Relaxed crystal structures

ScW3B4 (Pmm2), relaxed in r2SCAN:
{"group": "Pmm2", "cell": {"a": 3.109, "b": 3.222, "c": 8.601}, "sites": [["Sc", "1a", 0, 0, 0], ["W", "1b", 0, 0.5, 0.5006], ["W", "1c", 0.5, 0, 0.7013], ["W", "1d", 0.5, 0.5, 0.2195], ["B", "1a", 0, 0, 0.2953], ["B", "1b", 0, 0.5, 0.7856], ["B", "1c", 0.5, 0, 0.416], ["B", "1d", 0.5, 0.5, 0.8963]]}

W3MoB4 (Pmm2), relaxed in r2SCAN:
{"group": "Pmm2", "cell": {"a": 3.089, "b": 3.158, "c": 8.474}, "sites": [["Mo", "1a", 0, 0, 0], ["W", "1b", 0, 0.5, 0.5013], ["W", "1c", 0.5, 0, 0.711], ["W", "1d", 0.5, 0.5, 0.2125], ["B", "1a", 0, 0, 0.2946], ["B", "1b", 0, 0.5, 0.7948], ["B", "1c", 0.5, 0, 0.4171], ["B", "1d", 0.5, 0.5, 0.9165]]}

W3MnB4 (Pmm2), no spin, relaxed in r2SCAN:
{"group": "Pmm2", "cell": {"a": 3.022, "b": 3.151, "c": 8.246}, "sites": [["Mn", "1a", 0, 0, 0], ["W", "1b", 0, 0.5, 0.5155], ["W", "1c", 0.5, 0, 0.7293], ["W", "1d", 0.5, 0.5, 0.2174], ["B", "1a", 0, 0, 0.2943], ["B", "1b", 0, 0.5, 0.8221], ["B", "1c", 0.5, 0, 0.4242], ["B", "1d", 0.5, 0.5, 0.9413]]}

W3FeB4 (Pmm2), relaxed in r2SCAN:
{"group": "Pmm2", "cell": {"a": 3.057, "b": 3.142, "c": 8.255}, "sites": [["Fe", "1a", 0, 0, 0], ["W", "1b", 0, 0.5, 0.5069], ["W", "1c", 0.5, 0, 0.7207], ["W", "1d", 0.5, 0.5, 0.209], ["B", "1a", 0, 0, 0.2913], ["B", "1b", 0, 0.5, 0.8091], ["B", "1c", 0.5, 0, 0.4169], ["B", "1d", 0.5, 0.5, 0.9324]]}

FeCo3B4 (Pmm2), relaxed in r2SCAN:
{"group": "Pmm2", "cell": {"a": 3.013, "b": 2.832, "c": 7.231}, "sites": [["Fe", "1a", 0, 0, 0], ["Co", "1b", 0, 0.5, 0.4979], ["Co", "1c", 0.5, 0, 0.7184], ["Co", "1d", 0.5, 0.5, 0.2225], ["B", "1a", 0, 0, 0.2891], ["B", "1b", 0, 0.5, 0.785], ["B", "1c", 0.5, 0, 0.4352], ["B", "1d", 0.5, 0.5, 0.9288]]}

MnCo3B4 (Pmm2), relaxed in r2SCAN:
{"group": "Pmm2", "cell": {"a": 2.985, "b": 2.905, "c": 7.247}, "sites": [["Mn", "1a", 0, 0, 0], ["Co", "1b", 0, 0.5, 0.4956], ["Co", "1c", 0.5, 0, 0.7141], ["Co", "1d", 0.5, 0.5, 0.2185], ["B", "1a", 0, 0, 0.2936], ["B", "1b", 0, 0.5, 0.7763], ["B", "1c", 0.5, 0, 0.4331], ["B", "1d", 0.5, 0.5, 0.9201]]}

Fe3CoB4 (Pmm2), relaxed in r2SCAN:
{"group": "Pmm2", "cell": {"a": 2.95, "b": 2.898, "c": 7.423}, "sites": [["Co", "1a", 0, 0, 0], ["Fe", "1b", 0, 0.5, 0.5069], ["Fe", "1c", 0.5, 0, 0.717], ["Fe", "1d", 0.5, 0.5, 0.2178], ["B", "1a", 0, 0, 0.2832], ["B", "1b", 0, 0.5, 0.8003], ["B", "1c", 0.5, 0, 0.4235], ["B", "1d", 0.5, 0.5, 0.938]]}

Co3NiB4 (Pmm2), relaxed in r2SCAN:
{"group": "Pmm2", "cell": {"a": 2.985, "b": 2.885, "c": 7.148}, "sites": [["Ni", "1a", 0, 0, 0], ["Co", "1b", 0, 0.5, 0.4956], ["Co", "1c", 0.5, 0, 0.7176], ["Co", "1d", 0.5, 0.5, 0.2137], ["B", "1a", 0, 0, 0.2878], ["B", "1b", 0, 0.5, 0.7779], ["B", "1c", 0.5, 0, 0.4294], ["B", "1d", 0.5, 0.5, 0.9259]]}

FeCo2NiB4 (Pmm2), relaxed in r2SCAN:
{"group": "Pmm2", "cell": {"a": 2.983, "b": 2.881, "c": 7.218}, "sites": [["Fe", "1a", 0, 0, 0], ["Co", "1b", 0, 0.5, 0.4949], ["Co", "1c", 0.5, 0, 0.7151], ["Ni", "1d", 0.5, 0.5, 0.2153], ["B", "1a", 0, 0, 0.2884], ["B", "1b", 0, 0.5, 0.7816], ["B", "1c", 0.5, 0, 0.4346], ["B", "1d", 0.5, 0.5, 0.9233]]}
